Relaxed structures: C2/m Nb2Se(001) on P63/mmc Ru(10-10)

2 cells of Nb2Se(001) on 4 of Ru(10-10), with [1-10] along [2-42-3]; the film is strained by +0.6% and −4.5% in the plane and +2.1% along its normal. The learned potential PET-MAD placed the film on the substrate, for up to three pairs of terminations. DFT then relaxed up to 6 Å on each side of the interface, with the rest of the substrate held and the rest of the film rigid, and the same atoms of each slab alone.

The interface (32 Nb, 40 Ru and 16 Se atoms), relaxed in r2SCAN+rVV10:
88
Lattice="5.3983 4.2669 0 -5.3983 4.2669 0 0 0 43.2" pbc="T T F"
Ru -2.698 3.196 7.374
Ru 0.001 3.196 7.374
Ru 2.7 3.196 7.374
Ru 0.001 7.463 7.374
Ru -4.047 5.33 8.036
Ru -1.348 5.33 8.036
Ru 1.352 5.33 8.036
Ru 4.051 5.33 8.036
Ru -1.35 3.199 9.559
Ru 1.349 3.199 9.559
Ru -1.35 7.466 9.559
Ru 1.349 7.466 9.559
Ru 0 1.065 10.329
Ru -2.699 5.332 10.329
Ru 0 5.332 10.329
Ru 2.699 5.332 10.329
Ru -2.7 3.2 11.913
Ru -0.001 3.2 11.913
Ru 2.698 3.2 11.913
Ru -0.001 7.466 11.913
Ru 1.349 1.067 12.683
Ru -1.348 5.327 12.674
Ru 1.351 5.332 12.68
Ru 4.043 5.336 12.672
Ru -1.32 7.466 14.235
Ru -1.351 3.2 14.263
Ru 1.341 3.203 14.26
Ru 1.34 7.449 14.274
Ru 0.007 1.086 15.028
Ru -2.719 5.338 14.967
Ru 0.008 5.316 15.028
Ru 2.704 5.323 15.005
Ru -2.686 3.175 16.512
Ru 2.709 3.229 16.524
Ru 0.01 7.461 16.524
Ru 0.034 3.2 16.61
Ru -1.383 5.391 17.221
Ru -4.019 5.275 17.262
Ru 4.071 5.314 17.306
Ru 1.386 5.322 17.389
Nb 1.953 2.996 19.064
Se -0.553 2.255 19.442
Nb -0.599 4.824 19.416
Se -3.223 4.574 19.56
Se 1.854 5.538 19.862
Se -0.918 7.528 19.879
Nb 0.447 0.825 21.579
Nb -2.25 2.956 21.558
Nb 0.505 3.683 21.755
Nb -2.231 5.845 21.759
Nb 3.139 4.348 21.867
Nb 0.426 6.484 21.892
Nb -0.852 1.934 23.921
Nb -3.55 4.068 23.926
Nb 1.802 2.565 24.071
Nb -0.897 4.699 24.071
Nb 1.833 5.472 24.274
Nb -0.866 7.605 24.274
Se 0.456 0.843 25.924
Se -2.243 2.977 25.924
Se 2.814 3.881 26.323
Se 0.115 6.014 26.323
Nb 0.275 3.416 26.523
Nb -2.424 5.549 26.523
Nb 2.252 3.189 28.794
Nb -0.447 5.322 28.794
Se -0.288 2.727 28.992
Se -2.987 4.86 28.992
Se 2.07 5.764 29.391
Se -0.629 7.897 29.391
Nb 0.694 1.141 31.045
Nb -2.006 3.274 31.045
Nb 0.728 4.048 31.244
Nb -1.971 6.182 31.244
Nb 3.388 4.691 31.398
Nb 0.689 6.824 31.398
Nb -0.634 2.243 33.428
Nb -3.333 4.377 33.428
Nb 2.055 2.932 33.589
Nb -0.644 5.065 33.589
Nb 2.109 5.833 33.777
Nb -0.59 7.967 33.777
Se 0.688 1.162 35.51
Se -2.011 3.296 35.51
Nb 0.535 3.775 35.689
Nb -2.164 5.909 35.689
Se 3.073 4.242 35.873
Se 0.373 6.375 35.873

The strained slab of C2/m Nb2Se(001) alone (32 Nb and 16 Se atoms), relaxed in r2SCAN+rVV10:
48
Lattice="5.3983 4.2669 0 -5.3983 4.2669 0 0 0 30.24" pbc="T T F"
Se -0.541 2.377 6.871
Se -3.24 4.51 6.871
Nb 1.985 2.826 7.113
Nb -0.714 4.96 7.113
Se 1.836 5.443 7.297
Se -0.863 7.576 7.297
Nb 0.42 0.776 9.013
Nb -2.28 2.91 9.013
Nb 0.468 3.674 9.203
Nb -2.231 5.807 9.203
Nb 3.142 4.348 9.354
Nb 0.443 6.481 9.354
Nb -0.851 1.94 11.387
Nb -3.55 4.073 11.387
Nb 1.806 2.571 11.537
Nb -0.893 4.704 11.537
Nb 1.838 5.477 11.74
Nb -0.862 7.611 11.74
Se 0.46 0.848 13.39
Se -2.239 2.982 13.39
Se 2.819 3.886 13.789
Se 0.12 6.02 13.789
Nb 0.279 3.421 13.989
Nb -2.42 5.555 13.989
Nb 2.256 3.194 16.26
Nb -0.443 5.328 16.26
Se -0.284 2.732 16.458
Se -2.983 4.866 16.458
Se 2.075 5.769 16.857
Se -0.625 7.903 16.857
Nb 0.698 1.146 18.511
Nb -2.001 3.28 18.511
Nb 0.732 4.054 18.71
Nb -1.967 6.187 18.71
Nb 3.393 4.696 18.863
Nb 0.693 6.829 18.863
Nb -0.629 2.249 20.894
Nb -3.328 4.382 20.894
Nb 2.06 2.937 21.055
Nb -0.639 5.07 21.055
Nb 2.113 5.839 21.243
Nb -0.586 7.972 21.243
Se 0.692 1.168 22.976
Se -2.007 3.301 22.976
Nb 0.539 3.78 23.155
Nb -2.16 5.914 23.155
Se 3.077 4.247 23.339
Se 0.378 6.381 23.339
